Relaxed surfaces of Bi14SO24 (Cm)

Miller indices refer to the conventional cell with roughly a = 12.3 Å, b = 17.2 Å, c = 8.7 Å, beta = 134.9°. A slab's termination, or an adsorbate's site, needn't be the most stable one. Unless it was free, the lattice is the bulk crystal's, which may come from another functional.

A (010) slab (28 Bi, 48 O and 2 S atoms), relaxed in r2SCAN with the first 46 atoms held:
78
Lattice="8.7844 0 0 -0.013 8.8067 0 0 0 31.5813" pbc="T T F"
S 6.01 0.109 11.474
O 4.521 0.165 11.474
Bi 1.375 2.408 11.474
Bi 4.313 4.398 11.474
Bi 8.147 5.386 11.474
Bi 2.38 7.37 11.474
O 6.414 7.488 11.474
O 6.518 0.773 12.686
O 2.903 3.302 12.793
O 0.298 3.8 12.811
O 3.422 5.922 12.798
O 0.781 6.422 12.819
O 1.878 0.441 13.592
O 6.251 4.835 13.601
Bi 1.819 4.879 14.113
Bi 3.624 1.356 14.401
Bi 5.384 6.595 14.416
Bi 0.112 8.358 14.435
Bi 7.186 3.106 14.45
O 2.56 2.579 15.716
O 8.426 4.215 15.717
O 4.143 5.539 15.715
O 1.21 7.114 15.694
O 8.542 1.135 15.867
O 5.608 2.71 15.887
O 6.945 6.983 15.865
O 4.028 8.618 15.864
Bi 4.51 3.954 17.147
Bi 2.787 7.51 17.131
Bi 0.998 2.191 17.166
Bi 8.01 5.76 17.18
Bi 6.218 0.475 17.469
O 1.865 0.431 17.981
O 6.263 4.845 17.989
O 7.82 1.519 18.783
O 5.18 2.019 18.763
O 7.289 7.705 18.789
O 4.684 8.203 18.771
O 2.119 5.176 18.895
Bi 3.761 0.982 20.108
Bi 6.779 2.967 20.108
O 2.028 3.085 20.108
S 1.612 4.512 20.108
O 0.122 4.568 20.108
Bi 5.76 6.811 20.108
Bi 8.699 8.801 20.108
O 1.161 2.975 7.54
O 4.404 5.144 7.481
O 7.789 5.384 7.708
O 2.062 7.409 7.669
Bi 2.459 5.38 8.236
Bi 2.708 1.846 8.297
Bi 7.931 3.395 8.407
Bi 5.915 6.146 8.512
Bi 0.254 7.984 8.47
O 1.351 0.73 9.428
O 6.249 4.582 9.806
O 2.98 3.046 10.041
O 0.261 3.834 10.149
O 3.412 5.932 10.131
O 0.613 6.738 10.105
O 6.548 0.757 10.259
O 2.149 5.161 21.322
O 4.647 8.237 21.433
O 7.81 1.528 21.451
O 5.011 2.335 21.476
O 7.366 7.449 21.54
O 1.864 0.179 21.775
O 5.737 5.134 22.154
Bi 1.529 1.743 23.07
Bi 4.652 3.581 23.111
Bi 3.533 7.798 23.174
Bi 6.857 0.976 23.346
Bi 7.094 6.249 23.285
O 3.403 0.981 23.874
O 6.46 3.005 23.912
O 5.546 7.379 24.041
O 0.019 0.741 24.1

A (010) slab (28 Bi, 48 O and 2 S atoms), relaxed in r2SCAN with the first 41 atoms held:
78
Lattice="8.7844 0 0 -0.013 8.8067 0 0 0 32.249" pbc="T T F"
O 1.865 0.431 11.996
O 6.263 4.845 11.987
Bi 6.218 0.475 12.508
Bi 0.998 2.191 12.811
Bi 4.51 3.954 12.83
Bi 8.01 5.76 12.797
Bi 2.787 7.51 12.846
O 8.542 1.135 14.11
O 5.608 2.71 14.09
O 6.945 6.983 14.112
O 4.028 8.618 14.113
O 2.56 2.579 14.261
O 8.426 4.215 14.26
O 4.143 5.539 14.262
O 1.21 7.114 14.283
Bi 7.186 3.106 15.527
Bi 0.112 8.358 15.542
Bi 3.624 1.356 15.575
Bi 5.384 6.595 15.561
Bi 1.819 4.879 15.864
O 1.878 0.441 16.385
O 6.251 4.835 16.376
O 2.903 3.302 17.184
O 0.298 3.8 17.166
O 3.422 5.922 17.179
O 0.781 6.422 17.158
O 6.518 0.773 17.291
S 6.01 0.109 18.503
O 4.521 0.165 18.503
Bi 1.375 2.408 18.503
Bi 4.313 4.398 18.503
Bi 8.147 5.386 18.503
Bi 2.38 7.37 18.503
O 6.414 7.488 18.503
O 6.518 0.773 19.716
O 2.903 3.302 19.822
O 0.298 3.8 19.84
O 3.422 5.922 19.828
O 0.781 6.422 19.848
O 1.878 0.441 20.621
O 6.251 4.835 20.63
Bi 6.214 0.54 7.411
O 7.844 1.463 8.53
O 5.278 2.127 8.544
O 7.157 7.718 8.497
O 4.612 8.367 8.505
Bi 5.552 6.878 9.824
Bi 8.644 8.674 9.845
Bi 3.77 1.172 9.879
Bi 6.893 2.972 9.898
O 2.513 5.948 9.923
O 0.444 4.643 10.078
O 2.605 3.518 10.171
S 1.859 4.764 10.51
O 7.204 7.691 11.126
O 7.855 1.482 11.156
O 5.258 2.069 11.18
O 4.631 8.302 11.162
O 1.872 4.903 12.009
Bi 1.825 4.867 21.163
Bi 3.654 1.359 21.409
Bi 5.366 6.627 21.41
Bi 0.084 8.347 21.443
Bi 7.185 3.078 21.466
O 2.542 2.648 22.731
O 4.076 5.534 22.736
O 7.059 6.952 22.727
O 3.969 8.471 22.71
O 8.571 1.237 22.756
O 5.476 2.751 22.752
O 8.489 4.214 22.762
O 1.206 7.057 22.751
Bi 1.011 2.169 24.109
Bi 4.538 3.977 24.094
Bi 7.984 5.763 24.115
Bi 2.779 7.537 24.088
O 1.906 0.449 24.825
O 6.265 4.855 24.82

A (010) slab (42 Bi, 72 O and 3 S atoms), relaxed in r2SCAN with the first 46 atoms held:
117
Lattice="8.7844 0 0 -0.013 8.8067 0 0 0 40.883" pbc="T T F"
Bi 7.186 3.106 15.527
Bi 0.112 8.358 15.542
Bi 3.624 1.356 15.575
Bi 5.384 6.595 15.561
Bi 1.819 4.879 15.864
O 1.878 0.441 16.385
O 6.251 4.835 16.376
O 2.903 3.302 17.184
O 0.298 3.8 17.166
O 3.422 5.922 17.179
O 0.781 6.422 17.158
O 6.518 0.773 17.291
S 6.01 0.109 18.503
O 4.521 0.165 18.503
Bi 1.375 2.408 18.503
Bi 4.313 4.398 18.503
Bi 8.147 5.386 18.503
Bi 2.38 7.37 18.503
O 6.414 7.488 18.503
O 6.518 0.773 19.716
O 2.903 3.302 19.822
O 0.298 3.8 19.84
O 3.422 5.922 19.828
O 0.781 6.422 19.848
O 1.878 0.441 20.621
O 6.251 4.835 20.63
Bi 1.819 4.879 21.142
Bi 3.624 1.356 21.431
Bi 5.384 6.595 21.445
Bi 7.186 3.106 21.48
Bi 0.112 8.358 21.464
O 2.56 2.579 22.746
O 8.426 4.215 22.747
O 4.143 5.539 22.744
O 1.21 7.114 22.724
O 8.542 1.135 22.896
O 5.608 2.71 22.917
O 6.945 6.983 22.895
O 4.028 8.618 22.894
Bi 0.998 2.191 24.195
Bi 4.51 3.954 24.176
Bi 8.01 5.76 24.209
Bi 2.787 7.51 24.161
Bi 6.218 0.475 24.498
O 1.865 0.431 25.01
O 6.263 4.845 25.019
Bi 6.325 0.558 7.445
O 7.231 7.736 8.546
O 4.686 8.395 8.521
O 7.903 1.494 8.59
O 5.335 2.133 8.56
Bi 3.847 1.164 9.85
Bi 6.93 2.982 9.943
Bi 5.663 6.906 9.864
Bi 8.726 8.704 9.957
O 2.924 4.07 10.069
O 1.889 6.292 10.134
O 0.494 4.293 10.255
S 1.814 4.888 10.594
O 7.86 1.514 11.236
O 5.25 2.092 11.22
O 7.272 7.662 11.179
O 4.648 8.322 11.161
O 1.783 0.438 11.942
O 6.257 4.867 11.944
O 1.92 4.9 12.104
Bi 6.173 0.547 12.673
Bi 0.95 2.242 12.829
Bi 4.486 3.956 12.797
Bi 8.015 5.801 12.779
Bi 2.775 7.524 12.769
O 5.647 2.618 14.022
O 4.082 8.701 14.011
O 8.459 1.16 14.129
O 6.941 7.05 14.115
O 8.422 4.211 14.245
O 2.544 2.596 14.29
O 4.149 5.531 14.27
O 1.222 7.144 14.258
O 7.861 1.479 25.789
O 5.201 2.05 25.778
O 7.262 7.653 25.778
O 4.651 8.212 25.769
O 2.502 5.714 26.671
O 2.267 3.313 27.033
O 0.293 4.733 27.026
Bi 3.738 0.988 27.139
Bi 6.797 2.952 27.141
Bi 5.696 6.754 27.098
Bi 8.72 8.718 27.105
S 1.74 4.663 27.379
O 7.857 1.466 28.438
O 7.272 7.643 28.425
O 4.661 8.185 28.448
O 5.213 2.006 28.456
O 1.873 4.864 28.856
O 1.888 0.408 29.136
O 6.247 4.789 29.128
Bi 6.247 0.402 29.766
Bi 0.969 2.182 30.018
Bi 4.477 3.884 30.04
Bi 8.023 5.725 29.984
Bi 2.786 7.436 30.014
O 8.469 1.069 31.347
O 2.674 2.489 31.326
O 8.345 4.008 31.272
O 4.174 5.61 31.317
O 6.9 7.024 31.313
O 1.061 7.126 31.288
O 4.079 8.564 31.337
O 5.604 2.609 31.366
Bi 3.601 1.292 32.707
Bi 7.178 3.101 32.689
Bi 5.375 6.541 32.691
Bi 0.143 8.309 32.683
O 1.885 0.376 33.41
O 6.297 4.831 33.402

A (010) slab (42 Bi, 72 O and 3 S atoms), relaxed in r2SCAN with the first 47 atoms held:
117
Lattice="8.7844 0 0 -0.013 8.8067 0 0 0 40.2154" pbc="T T F"
O 2.56 2.579 15.716
O 8.426 4.215 15.717
O 4.143 5.539 15.715
O 1.21 7.114 15.694
O 8.542 1.135 15.867
O 5.608 2.71 15.887
O 6.945 6.983 15.865
O 4.028 8.618 15.864
Bi 4.51 3.954 17.147
Bi 2.787 7.51 17.131
Bi 0.998 2.191 17.166
Bi 8.01 5.76 17.18
Bi 6.218 0.475 17.469
O 1.865 0.431 17.981
O 6.263 4.845 17.989
O 7.82 1.519 18.783
O 5.18 2.019 18.763
O 7.289 7.705 18.789
O 4.684 8.203 18.771
O 2.119 5.176 18.895
Bi 3.761 0.982 20.108
Bi 6.779 2.967 20.108
O 2.028 3.085 20.108
S 1.612 4.512 20.108
O 0.122 4.568 20.108
Bi 5.76 6.811 20.108
Bi 8.699 8.801 20.108
O 2.119 5.176 21.32
O 7.82 1.519 21.432
O 7.289 7.705 21.427
O 4.684 8.203 21.445
O 5.18 2.019 21.453
O 1.865 0.431 22.235
O 6.263 4.845 22.226
Bi 6.218 0.475 22.747
Bi 0.998 2.191 23.05
Bi 8.01 5.76 23.035
Bi 4.51 3.954 23.069
Bi 2.787 7.51 23.084
O 8.542 1.135 24.349
O 5.608 2.71 24.328
O 6.945 6.983 24.35
O 4.028 8.618 24.351
O 2.56 2.579 24.499
O 8.426 4.215 24.498
O 4.143 5.539 24.501
O 1.21 7.114 24.521
O 1.071 3.007 7.642
O 4.481 5.176 7.606
O 7.777 5.478 7.885
O 2.202 7.462 7.857
Bi 2.523 5.423 8.338
Bi 2.662 1.89 8.368
Bi 7.917 3.444 8.498
Bi 5.919 6.271 8.63
Bi 0.313 8.014 8.579
O 1.366 0.781 9.546
O 7.058 0.711 9.838
O 6.221 4.783 10.042
O 2.938 3.05 10.091
O 3.444 5.874 10.243
O 0.12 3.858 10.315
O 0.675 6.827 10.253
S 6.657 0.527 11.258
Bi 4.37 4.201 11.443
O 6.38 7.889 11.514
O 5.463 1.334 11.582
Bi 1.192 2.343 11.629
Bi 8.069 5.472 11.608
Bi 2.477 7.357 11.599
O 7.798 0.97 12.135
O 0.972 6.449 12.841
O 2.825 3.27 12.881
O 0.215 3.866 12.949
O 3.551 5.914 12.882
O 6.291 4.867 13.517
O 1.877 0.449 13.556
Bi 1.912 4.865 14.192
Bi 3.64 1.389 14.389
Bi 7.218 3.106 14.415
Bi 5.355 6.615 14.376
Bi 0.09 8.34 14.425
Bi 3.64 1.389 25.826
Bi 7.218 3.106 25.801
Bi 5.355 6.615 25.839
Bi 0.09 8.34 25.791
Bi 1.912 4.865 26.023
O 1.877 0.449 26.66
O 6.291 4.867 26.698
O 2.825 3.27 27.335
O 0.215 3.866 27.267
O 3.551 5.914 27.333
O 0.972 6.449 27.374
O 7.798 0.97 28.08
O 5.463 1.334 28.633
Bi 1.192 2.343 28.586
Bi 8.069 5.472 28.608
Bi 2.477 7.357 28.616
O 6.38 7.889 28.701
Bi 4.37 4.201 28.772
S 6.657 0.527 28.957
O 0.12 3.858 29.9
O 3.444 5.874 29.972
O 0.675 6.827 29.963
O 2.938 3.05 30.125
O 6.221 4.783 30.174
O 7.058 0.711 30.377
O 1.366 0.781 30.67
Bi 5.919 6.271 31.585
Bi 0.313 8.014 31.637
Bi 7.917 3.444 31.717
Bi 2.662 1.89 31.848
Bi 2.523 5.423 31.877
O 7.777 5.478 32.331
O 2.202 7.462 32.359
O 1.071 3.007 32.573
O 4.481 5.176 32.61

A (20-3) slab (56 Bi, 96 O and 4 S atoms), relaxed in r2SCAN with the first 81 atoms held:
156
Lattice="16.376 0 0 7.2716 14.673 0 0 0 28.8791" pbc="T T F"
O 4.071 2.526 11.553
O 13.212 3.031 11.712
O 8.582 10.492 11.712
O 13.932 7.086 11.984
O 12.535 9.337 11.984
O 10.484 6.505 12.057
O 21.345 11.661 12.1
O 19.927 13.947 12.1
O 7.376 2.074 12.232
O 5.133 5.688 12.232
O 18.397 6.422 12.216
O 19.184 9.41 12.241
O 16.95 13.01 12.241
O 13.924 13.632 12.216
O 10.467 1.3 12.29
O 16.181 8.488 12.315
O 5.813 8.801 12.29
O 14.79 10.73 12.315
O 14.904 0.66 12.466
O 7.21 13.061 12.466
O 15.586 4.68 12.79
O 11.114 11.887 12.79
Bi 14.225 8.826 13.31
Bi 19.444 12.065 13.32
S 10.131 6.286 13.489
Bi 12.941 0.974 13.571
Bi 17.521 4.196 13.636
Bi 13.718 5.05 13.636
Bi 18.406 7.975 13.611
Bi 10.616 10.049 13.636
Bi 6.619 11.162 13.571
Bi 15.319 12.951 13.611
Bi 11.539 13.836 13.636
Bi 8.969 2.062 13.663
Bi 5.83 7.12 13.663
O 10.099 4.84 13.762
O 8.821 6.9 13.762
Bi 0.068 0.042 13.925
Bi 5.304 3.291 13.859
O 11.171 6.932 14.333
O 8.411 0.225 14.492
O 3.936 7.437 14.492
O 17.584 10.911 14.837
O 21.032 11.492 14.764
O 19.636 13.742 14.764
O 4.798 1.394 14.88
O 3.38 3.68 14.88
O 16.779 2.743 15.02
O 13.753 3.365 14.996
O 14.477 6.479 15.012
O 12.234 10.094 15.012
O 9.122 10.828 14.996
O 9.909 13.816 15.02
O 14.619 0.462 15.095
O 17.568 5.706 15.069
O 6.906 12.894 15.095
O 12.914 13.207 15.069
O 7.039 2.794 15.246
O 5.629 5.066 15.246
O 10.943 1.62 15.569
O 6.311 9.086 15.569
Bi 2.897 1.798 16.1
Bi 21.326 13.232 16.09
S 17.232 10.692 16.269
Bi 6.448 0.895 16.35
Bi 15.148 2.684 16.391
Bi 11.369 3.569 16.416
Bi 3.666 5.38 16.35
Bi 16.069 6.468 16.442
Bi 8.246 8.601 16.416
Bi 20.819 9.456 16.416
Bi 12.931 11.526 16.442
Bi 9.131 12.381 16.391
Bi 17.717 14.455 16.416
O 17.2 9.246 16.542
O 15.922 11.306 16.542
Bi 12.405 7.697 16.639
Bi 7.169 4.448 16.705
O 18.272 11.338 17.113
O 15.512 4.631 17.272
O 11.037 11.842 17.272
O 13.329 3.082 7.396
O 8.68 10.575 7.396
Bi 12.905 1.275 8.181
Bi 13.701 5.008 8.157
Bi 10.571 10.052 8.157
Bi 6.873 10.996 8.181
Bi 14.774 9.167 8.413
O 14.204 7.25 9.302
O 12.803 9.508 9.302
O 11.413 1.917 9.492
O 6.786 9.375 9.492
O 14.415 1.22 9.579
O 2.899 1.799 9.557
O 15.085 4.505 9.611
O 12.166 5.078 9.58
O 9.952 8.646 9.58
O 10.735 11.516 9.611
O 7.494 12.374 9.579
O 16.428 8.631 9.669
O 15.028 10.887 9.669
O 8.466 0.292 10.075
O 4.02 7.456 10.075
Bi 12.23 7.588 10.508
Bi 11.363 3.515 10.838
Bi 15.823 6.731 10.838
Bi 8.195 8.62 10.838
Bi 20.79 9.365 10.819
Bi 13.057 11.188 10.838
Bi 17.623 14.47 10.819
Bi 6.644 0.673 10.915
Bi 15.197 2.734 10.89
Bi 3.554 5.654 10.915
Bi 9.198 12.402 10.89
S 2.873 1.783 11.006
Bi 16.616 10.31 11.127
Bi 21.886 13.58 11.104
O 2.902 0.378 11.538
O 1.627 2.432 11.538
O 0.816 0.506 17.133
O 4.509 1.216 17.542
O 3.092 3.501 17.542
O 12.175 0.008 17.637
O 8.883 0.719 17.626
O 4.589 7.64 17.626
O 5.414 10.905 17.637
O 11.892 5.803 17.683
O 10.48 8.079 17.683
O 9.716 3.664 17.835
O 7.598 7.079 17.835
O 6.709 2.636 17.894
O 5.341 4.841 17.894
O 12.749 3.048 17.967
O 14.13 7.201 18.022
O 12.727 9.463 18.022
O 8.392 10.069 17.967
S 0.197 0.122 18.457
O 15.185 0.676 18.461
O 7.349 13.305 18.461
Bi 4.71 2.923 18.802
Bi 10.046 6.234 18.95
Bi 8.995 2.12 19.126
Bi 13.552 5.292 19.064
Bi 5.894 7.118 19.126
Bi 10.759 9.793 19.064
Bi 12.721 1.239 19.178
Bi 6.759 10.848 19.178
Bi 14.279 8.86 19.486
O 0.988 0.613 19.563
O 10.815 1.552 19.909
O 6.193 9.001 19.909
O 11.682 5.679 20.324
O 10.276 7.946 20.324
O 13.92 7.078 20.64
O 12.523 9.329 20.64
Bi 11.993 7.442 21.573

A (20-3) slab (84 Bi, 144 O and 6 S atoms), relaxed in r2SCAN with the first 81 atoms held:
234
Lattice="16.376 0 0 7.2716 14.673 0 0 0 34.4387" pbc="T T F"
O 11.171 6.932 14.333
O 8.411 0.225 14.492
O 3.936 7.437 14.492
O 17.584 10.911 14.837
O 21.032 11.492 14.764
O 19.636 13.742 14.764
O 4.798 1.394 14.88
O 3.38 3.68 14.88
O 16.779 2.743 15.02
O 13.753 3.365 14.996
O 14.477 6.479 15.012
O 12.234 10.094 15.012
O 9.122 10.828 14.996
O 9.909 13.816 15.02
O 14.619 0.462 15.095
O 17.568 5.706 15.069
O 6.906 12.894 15.095
O 12.914 13.207 15.069
O 7.039 2.794 15.246
O 5.629 5.066 15.246
O 10.943 1.62 15.569
O 6.311 9.086 15.569
Bi 2.897 1.798 16.1
Bi 21.326 13.232 16.09
S 17.232 10.692 16.269
Bi 6.448 0.895 16.35
Bi 15.148 2.684 16.391
Bi 11.369 3.569 16.416
Bi 3.666 5.38 16.35
Bi 16.069 6.468 16.442
Bi 8.246 8.601 16.416
Bi 20.819 9.456 16.416
Bi 12.931 11.526 16.442
Bi 9.131 12.381 16.391
Bi 17.717 14.455 16.416
O 17.2 9.246 16.542
O 15.922 11.306 16.542
Bi 12.405 7.697 16.639
Bi 7.169 4.448 16.705
O 18.272 11.338 17.113
O 15.512 4.631 17.272
O 11.037 11.842 17.272
O 4.485 1.225 17.544
O 3.089 3.475 17.544
O 1.037 0.644 17.617
O 11.899 5.8 17.66
O 10.481 8.086 17.66
O 8.951 0.561 17.776
O 12.743 2.94 17.849
O 9.738 3.549 17.8
O 7.504 7.149 17.8
O 4.477 7.771 17.776
O 8.292 10.112 17.849
O 21.577 10.885 17.791
O 19.335 14.5 17.791
O 6.735 2.627 17.875
O 5.344 4.868 17.875
O 14.139 7.2 18.025
O 12.729 9.472 18.025
O 18.044 6.026 18.349
O 13.412 13.492 18.349
Bi 4.779 2.965 18.869
Bi 9.998 6.204 18.88
S 0.685 0.425 19.048
Bi 13.549 5.301 19.13
Bi 10.766 9.786 19.13
Bi 12.76 1.259 19.222
Bi 8.96 2.114 19.171
Bi 17.546 4.188 19.196
Bi 5.873 7.09 19.171
Bi 18.469 7.975 19.196
Bi 6.794 10.874 19.222
Bi 15.347 13.007 19.196
Bi 11.544 13.862 19.196
O 15.751 1.039 19.321
O 7.925 13.651 19.321
Bi 19.505 12.103 19.419
Bi 14.27 8.854 19.484
O 1.725 1.07 19.892
O 10.866 1.575 20.051
O 6.237 9.037 20.051
O 13.312 3.07 7.403
O 8.662 10.565 7.403
Bi 13.65 5.016 8.139
Bi 10.556 10.003 8.139
Bi 12.843 1.271 8.182
Bi 6.841 10.943 8.182
Bi 14.778 9.169 8.446
O 14.196 7.238 9.282
O 12.788 9.506 9.282
O 11.361 1.918 9.5
O 6.763 9.328 9.5
O 14.315 1.196 9.615
O 15.04 4.529 9.592
O 12.116 5.067 9.559
O 9.92 8.606 9.559
O 10.736 11.465 9.592
O 7.428 12.295 9.615
O 16.404 8.621 9.736
O 15.009 10.87 9.736
O 2.658 1.649 9.91
O 8.457 0.381 10.138
O 4.097 7.408 10.138
Bi 12.201 7.571 10.482
Bi 11.286 3.529 10.841
Bi 8.173 8.545 10.841
Bi 20.804 9.353 10.846
Bi 17.618 14.488 10.846
Bi 15.094 2.762 10.91
Bi 15.768 6.677 10.858
Bi 12.984 11.163 10.858
Bi 9.177 12.298 10.91
Bi 6.624 0.671 10.95
Bi 3.543 5.637 10.95
Bi 21.912 13.596 11.088
Bi 16.552 10.27 11.203
S 2.519 1.563 11.345
O 2.488 0.139 11.817
O 1.229 2.167 11.817
O 13.127 3.11 11.77
O 8.615 10.381 11.77
O 3.644 2.261 12.046
O 10.524 6.53 12.028
O 13.878 7.038 11.963
O 12.469 9.31 11.963
O 21.348 11.655 12.093
O 19.922 13.952 12.093
O 18.373 6.394 12.185
O 13.888 13.623 12.185
O 10.466 1.358 12.258
O 5.864 8.775 12.258
O 19.191 9.406 12.284
O 16.949 13.018 12.284
O 14.921 0.678 12.441
O 7.216 2.022 12.401
O 5.016 5.567 12.401
O 16.135 8.438 12.4
O 14.725 10.71 12.4
O 7.233 13.068 12.441
O 15.553 4.675 12.728
O 11.095 11.86 12.728
Bi 19.436 12.059 13.283
Bi 14.157 8.784 13.36
S 10.143 6.293 13.461
Bi 12.923 0.958 13.595
Bi 17.563 4.169 13.627
Bi 13.677 5.039 13.635
Bi 18.385 7.96 13.637
Bi 10.588 10.017 13.635
Bi 6.597 11.153 13.595
Bi 15.296 12.938 13.637
Bi 11.534 13.885 13.627
Bi 8.931 2.09 13.702
O 10.114 4.837 13.705
O 8.825 6.915 13.705
Bi 5.839 7.074 13.702
Bi 5.293 3.284 13.782
Bi 0.131 0.081 13.901
O 7.807 4.844 19.915
O 11.576 5.59 20.331
O 10.149 7.889 20.331
O 19.023 10.191 20.381
O 17.578 12.519 20.381
O 5.037 0.694 20.598
O 2.858 4.205 20.598
O 16.004 4.89 20.567
O 19.825 7.315 20.649
O 16.848 7.951 20.568
O 14.605 11.565 20.568
O 11.488 12.168 20.567
O 15.358 14.515 20.649
O 13.861 7.018 20.67
O 12.443 9.303 20.67
O 21.257 11.589 20.84
O 19.823 13.9 20.84
O 13.184 3.223 21.076
O 8.742 10.382 21.076
S 7.609 4.721 21.405
Bi 17.056 10.583 21.624
O 7.591 3.278 21.756
O 6.308 5.346 21.756
Bi 11.875 7.368 21.753
Bi 15.096 2.782 21.935
Bi 11.282 3.598 21.943
Bi 8.233 8.511 21.943
Bi 20.68 9.717 21.885
Bi 9.196 12.291 21.935
Bi 17.889 14.215 21.885
Bi 6.604 0.617 22.015
Bi 3.486 5.643 22.015
Bi 16.03 6.528 21.952
Bi 12.967 11.465 21.952
Bi 3.015 1.871 22.059
O 8.725 5.413 22.081
Bi 21.364 13.256 22.309
O 17.923 5.696 22.838
O 15.069 9.35 22.764
O 13.062 13.53 22.838
O 18.664 10.002 23.048
O 17.25 12.281 23.048
O 17.431 2.254 23.114
O 9.76 14.618 23.114
O 11.442 1.77 23.158
O 12.198 5.072 23.195
O 9.961 8.678 23.195
O 6.666 9.466 23.158
O 14.432 1.236 23.36
O 7.515 12.382 23.36
O 4.706 1.371 23.548
O 3.318 3.608 23.548
O 15.182 4.276 23.46
O 20.871 11.424 23.466
O 10.573 11.704 23.46
O 19.503 13.628 23.466
O 14.175 7.39 23.838
O 12.915 9.42 23.838
S 14.303 8.875 23.972
Bi 18.853 11.698 24.329
Bi 0.609 0.378 24.352
Bi 17.694 3.937 24.517
Bi 11.384 14.105 24.517
Bi 12.76 1.253 24.662
Bi 13.588 4.982 24.721
Bi 10.498 9.963 24.721
Bi 6.788 10.876 24.662
Bi 4.79 2.972 25.058
O 14.937 9.268 25.204
O 13.009 3.147 25.44
O 8.597 10.259 25.44
O 17.126 2.024 25.772
O 9.418 14.446 25.772
O 4.395 1.17 26.153
O 3 3.419 26.153
Bi 2.43 1.508 27.042

A (021) slab (42 Bi, 72 O and 3 S atoms), relaxed in r2SCAN with the first 43 atoms held:
117
Lattice="10.6024 0 0 -0.0124 12.3273 0 0 0 29.176" pbc="T T F"
Bi 10.088 5.101 11.914
O 4.788 7.968 11.856
Bi 6.464 3.915 12.246
O 1.205 1.126 12.258
Bi 2.451 2.872 12.847
O 7.597 5.551 12.908
Bi 9.64 1.472 12.979
O 7.735 11.715 13.011
Bi 5.741 0.258 13.297
O 4.718 4.54 13.308
O 4.694 10.692 13.324
Bi 2.028 11.642 13.426
O 0.31 3.328 13.524
O 7.03 8.685 13.683
O 1.85 9.004 13.678
O 3.414 1.128 13.837
O 7.193 2.521 13.795
O 0.236 7.204 13.847
Bi 8.73 10.081 13.87
O 10.514 11.897 14.093
Bi 5.009 8.781 14.253
S 1.184 8.042 14.612
Bi 7.975 6.424 14.899
O 2.503 3.33 15.091
O 9.649 1.809 15.327
Bi 4.291 5.106 15.349
O 2.216 7.206 15.262
O 5.799 0.356 15.388
O 5.977 6.52 15.52
O 0.443 8.823 15.648
O 2.082 11.9 15.645
Bi 0.384 3.538 15.737
Bi 7.308 2.62 15.892
O 8.286 4.532 15.887
O 8.29 10.708 15.865
Bi 3.433 1.476 16.121
O 5.264 3.42 16.148
Bi 0.008 0.022 16.268
O 5.427 9.584 16.269
O 1.208 1.811 16.872
Bi 6.496 11.272 16.93
O 8.215 7.296 17.274
Bi 2.872 10.086 17.262
O 4.804 7.239 7.403
Bi 9.948 10.117 7.397
Bi 5.949 9.07 7.957
O 0.375 11.727 7.984
O 0.821 5.619 8.161
Bi 2.683 7.562 8.181
Bi 9.426 6.381 8.301
O 8.184 10.514 8.388
O 8.271 4.607 8.487
Bi 5.721 5.569 8.472
O 4.328 1.512 8.593
O 3.876 9.433 8.601
O 7.009 7.329 8.83
O 0.125 8.71 8.781
O 0.121 2.583 8.87
Bi 1.78 3.926 8.943
Bi 8.694 2.653 9.248
O 3.528 5.759 9.168
Bi 0.998 0.266 9.831
S 4.658 1.45 10.006
O 6.065 9.534 10.099
O 6.126 1.573 10.254
O 2.524 7.92 10.34
O 9.456 6.574 10.379
Bi 7.852 11.343 10.385
O 9.581 0.375 10.509
O 4.188 0.164 10.627
O 5.703 5.776 10.63
O 3.981 2.586 10.736
Bi 3.894 9.805 10.754
O 1.293 10.682 10.846
O 1.338 4.538 10.91
Bi 0.254 8.818 10.916
O 8.976 3.414 11.213
Bi 6.996 7.701 11.182
O 8.813 9.643 11.183
Bi 3.615 6.188 11.348
Bi 9.41 9.083 17.827
O 4.037 11.732 17.947
O 4.147 5.53 17.956
Bi 6.036 7.58 17.981
O 1.091 4.544 18.329
Bi 2.15 6.403 18.297
O 1.058 10.671 18.276
Bi 9.08 5.448 18.448
O 9.011 0.315 18.461
O 8.784 2.736 18.553
O 7.253 9.446 18.583
O 3.443 2.52 18.67
O 6.828 1.32 18.755
Bi 5.144 3.879 18.814
O 10.45 7.337 18.844
O 3.515 8.653 18.812
S 8.276 1.443 19.132
O 6.936 5.726 19.09
Bi 1.42 2.625 19.329
Bi 4.321 0.223 19.895
O 9.459 9.5 20.065
Bi 0.611 11.305 20.24
O 2.294 0.317 20.273
O 2.279 6.502 20.423
O 5.967 7.908 20.385
O 8.467 1.386 20.57
O 9.114 5.812 20.594
Bi 7.261 9.669 20.735
O 4.716 10.62 20.716
O 4.798 4.703 20.794
Bi 3.567 8.847 20.894
Bi 10.293 7.697 21.015
O 1.57 9.624 21.035
O 2.003 3.482 21.187
Bi 7.034 6.174 21.237
Bi 3.036 5.082 21.797
O 8.181 7.992 21.803
